Relaxed structures from a DFT study of gaseous ZnMeCl; name: chloro(methyl)zinc

They can include metastable forms and fragments. An ion may have rearranged or come apart. Learned potentials proposed many of the starting structures.

The cation of ZnMeCl (1 C, 1 Cl, 3 H and 1 Zn atoms, charge +1, doublet), relaxed in ωB97X-D3(BJ):
6
pbc="F F F"
Zn 0.273 -0.647 0.945
C -0.235 0.551 -0.807
H -1.28 0.709 -0.535
H 0.002 -0.203 -1.559
H 0.477 1.36 -0.638
Cl 0.763 -1.77 2.594

The anion of ZnMeCl (1 C, 1 Cl, 3 H and 1 Zn atoms, charge -1, doublet), relaxed in ωB97X-D3(BJ):
6
pbc="F F F"
Zn 0.895 0.165 1.085
C -0.196 0.377 -0.621
H -1.263 0.407 -0.368
H -0.028 -0.491 -1.271
H 0.06 1.286 -1.174
Cl 0.533 -1.743 2.35
